Relaxed structures: Fm-3m BaTe(100) on R-3m SrZrN2(10-14)

2 cells of BaTe(100) on 2 of SrZrN2(10-14), with [010] along [1-210]; the film is strained by +0.8% and −4.0% in the plane and +0.6% along its normal. The learned potential PET-MAD placed the film on the substrate, for up to three pairs of terminations. DFT then relaxed up to 6 Å on each side of the interface, with the rest of the substrate held and the rest of the film rigid, and the same atoms of each slab alone.

The interface (12 Ba, 40 N, 20 Sr, 12 Te and 20 Zr atoms), relaxed in r2SCAN+rVV10:
104
Lattice="6.7395 0 0 0 7.0762 0 0 0 57.6" pbc="T T F"
Sr 1.685 6.736 7.287
Sr 5.054 6.736 7.287
N 3.362 1.75 7.508
N 6.732 1.75 7.508
Zr 1.686 3.191 7.717
Zr 5.056 3.191 7.717
N 3.364 4.767 7.726
N 6.734 4.767 7.726
N 1.683 3.311 9.797
N 5.053 3.311 9.797
Zr 3.369 4.92 9.919
Zr 6.739 4.92 9.919
Sr 0.001 1.275 9.958
Sr 3.371 1.275 9.958
N 1.683 6.377 10.082
N 5.053 6.377 10.082
N 0 4.934 12.213
N 3.37 4.934 12.213
Sr 1.685 2.919 12.374
Sr 5.055 2.919 12.374
Zr 1.685 6.458 12.374
Zr 5.055 6.458 12.374
N 0 0.905 12.535
N 3.37 0.905 12.535
N 1.685 6.538 14.65
N 5.055 6.538 14.65
Zr 0 0.986 14.811
Zr 3.37 0.986 14.811
Sr 0 4.524 14.811
Sr 3.37 4.524 14.811
N 1.685 2.51 14.973
N 5.055 2.51 14.973
N 0 1.067 17.087
N 3.37 1.067 17.087
Zr 1.685 2.591 17.249
Zr 5.055 2.591 17.249
Sr 1.685 6.129 17.249
Sr 5.055 6.129 17.249
N 0 4.115 17.41
N 3.37 4.115 17.41
N 1.685 2.671 19.525
N 5.055 2.671 19.525
Sr 0 0.657 19.686
Sr 3.37 0.657 19.686
Zr 0 4.195 19.686
Zr 3.37 4.195 19.686
N 1.685 5.719 19.848
N 5.055 5.719 19.848
N 0 4.276 21.962
N 3.37 4.276 21.962
Sr 1.685 2.262 22.124
Sr 5.055 2.262 22.124
Zr 1.685 5.8 22.124
Zr 5.055 5.8 22.124
N 0 0.248 22.285
N 3.37 0.248 22.285
N 1.685 5.881 24.4
N 5.055 5.881 24.4
Zr 0 0.329 24.561
Zr 3.37 0.329 24.561
Sr 0 3.867 24.561
Sr 3.37 3.867 24.561
N 1.685 1.853 24.723
N 5.055 1.853 24.723
N 0.031 0.424 26.842
N 3.34 0.424 26.842
Zr 1.684 1.851 26.951
Zr 5.054 1.893 27.041
Sr 1.686 5.513 26.977
N 0.005 3.474 27.148
N 3.366 3.475 27.148
Sr 5.057 5.554 27.062
N 5.054 2.014 29.117
Zr 0.029 3.574 29.233
Zr 3.343 3.575 29.233
N 1.684 4.99 29.335
N 1.684 2.057 29.419
N 5.053 5.01 29.707
Sr 0.013 0.08 29.761
Sr 3.356 0.08 29.761
Te 5.057 1.734 32.635
Ba 5.056 5.241 32.642
Ba 1.687 2.227 32.778
Te 1.687 5.841 32.769
Ba 5.058 1.92 36.23
Te 1.688 2.091 36.244
Te 5.058 5.45 36.224
Ba 1.688 5.619 36.253
Ba 1.688 2.007 39.761
Te 5.058 2.007 39.761
Te 1.688 5.545 39.761
Ba 5.058 5.545 39.761
Te 1.688 2.007 43.293
Ba 5.058 2.007 43.293
Ba 1.688 5.545 43.293
Te 5.058 5.545 43.293
Ba 1.69 2.012 46.827
Te 5.062 2.012 46.803
Te 1.692 5.55 46.803
Ba 5.059 5.55 46.827
Ba 5.06 2.011 50.239
Ba 1.691 5.549 50.239
Te 1.693 2.013 50.326
Te 5.062 5.551 50.326

The strained slab of Fm-3m BaTe(100) alone (12 Ba and 12 Te atoms), relaxed in r2SCAN+rVV10:
24
Lattice="6.7395 0 0 0 7.0762 0 0 0 30.72" pbc="T T F"
Ba 1.69 2.034 6.649
Te 5.062 2.037 6.562
Te 1.692 5.575 6.562
Ba 5.06 5.572 6.649
Te 1.69 2.034 10.084
Ba 5.058 2.032 10.059
Ba 1.688 5.57 10.059
Te 5.059 5.572 10.084
Ba 1.688 2.03 13.593
Te 5.058 2.03 13.593
Te 1.688 5.569 13.593
Ba 5.058 5.569 13.593
Te 1.688 2.03 17.125
Ba 5.058 2.03 17.125
Ba 1.688 5.569 17.125
Te 5.058 5.569 17.125
Te 5.062 2.035 20.635
Te 1.692 5.573 20.635
Ba 1.69 2.035 20.659
Ba 5.059 5.573 20.659
Ba 5.06 2.034 24.071
Ba 1.691 5.572 24.071
Te 1.693 2.036 24.158
Te 5.062 5.574 24.158
